Relaxed surfaces of FeMg2H6 (Fm-3m)

Miller indices refer to the conventional cell with roughly a = 6.4 Å. A slab's termination, or an adsorbate's site, needn't be the most stable one. Unless it was free, the lattice is the bulk crystal's, which may come from another functional.

A (111) slab (3 Fe, 18 H and 6 Mg atoms), relaxed in r2SCAN:
27
Lattice="4.4964 0 0 -2.2482 3.894 0 0 0 23.4982" pbc="T T F"
H 0 1.233 7.116
H -1.18 3.277 7.116
H 1.18 3.277 7.116
Mg 2.248 1.298 7.396
Fe 0 0 8.072
H 1.084 0.626 8.983
H 3.412 0.626 8.983
Mg 0 2.596 8.97
H 2.248 2.642 8.983
Mg 0 0 10.841
H -1.091 1.966 10.855
H 1.091 1.966 10.855
H 0 3.855 10.855
Fe 0 2.596 11.749
H 0 1.337 12.643
H -1.091 3.226 12.643
H 1.091 3.226 12.643
Mg 2.248 1.298 12.657
H 1.164 0.672 14.515
H 3.332 0.672 14.515
H 2.248 2.55 14.515
Mg 0 2.596 14.528
Fe 2.248 1.298 15.426
Mg 0 0 16.102
H 2.248 0.065 16.383
H 1.18 1.915 16.383
H 3.316 1.915 16.383

A (331) slab (8 Fe, 48 H and 16 Mg atoms), relaxed in r2SCAN:
72
Lattice="4.4964 0 0 2.2482 9.7996 0 0 0 26.6585" pbc="T T F"
H 3.306 9.641 7.189
H 5.687 9.641 7.189
H 4.496 1.566 7.857
Mg 2.248 1.52 8.044
Fe 4.496 0.076 8.318
H 2.248 8.323 8.523
H 1.185 3.434 8.58
H 3.312 3.434 8.58
Mg 4.496 8.567 8.646
H 2.248 5.136 9.293
H 1.094 0.319 9.386
H 3.402 0.319 9.386
Mg 4.496 4.987 9.551
Fe 2.248 3.634 9.704
Mg 4.496 2.058 10.035
H 3.422 6.956 9.986
H 5.571 6.956 9.986
H 2.248 2.133 10.064
Mg 2.248 8.767 10.735
H 1.167 3.843 10.789
H 3.33 3.843 10.789
H 4.496 8.719 10.77
Fe 4.496 7.209 11.075
Mg 2.248 5.689 11.49
H 4.496 5.722 11.493
H 1.093 0.767 11.568
H 3.403 0.767 11.568
H 3.41 7.47 12.148
H 5.583 7.47 12.148
Mg 2.248 2.569 12.247
H 4.496 2.516 12.264
Fe 4.496 1.014 12.629
H 1.153 4.404 12.972
H 3.343 4.404 12.972
H 2.248 9.304 12.976
Mg 4.496 9.291 12.957
H 1.095 1.27 13.687
H 3.402 1.27 13.687
H 2.248 6.169 13.683
Mg 4.496 6.182 13.702
Fe 2.248 4.66 14.03
Mg 4.496 3.104 14.412
H 2.248 3.158 14.394
H 3.41 8.003 14.51
H 5.583 8.003 14.51
H 1.155 4.906 15.091
H 3.341 4.906 15.091
Mg 2.248 9.784 15.168
H 4.496 9.751 15.166
Fe 4.496 8.264 15.584
H 1.081 1.83 15.869
H 3.415 1.83 15.869
Mg 2.248 6.706 15.923
H 4.496 6.754 15.888
H 4.496 3.54 16.595
Mg 2.248 3.616 16.624
H 3.422 8.517 16.673
H 5.571 8.517 16.673
Fe 4.496 2.04 16.955
Mg 2.248 0.686 17.108
H 3.342 5.355 17.273
H 5.651 5.355 17.273
H 4.496 0.538 17.366
Mg 4.496 6.906 18.012
H 1.064 2.24 18.078
H 3.433 2.24 18.078
H 2.248 7.15 18.135
Fe 2.248 5.597 18.34
Mg 4.496 4.154 18.615
H 2.248 4.108 18.802
H 3.306 5.833 19.469
H 5.687 5.833 19.469
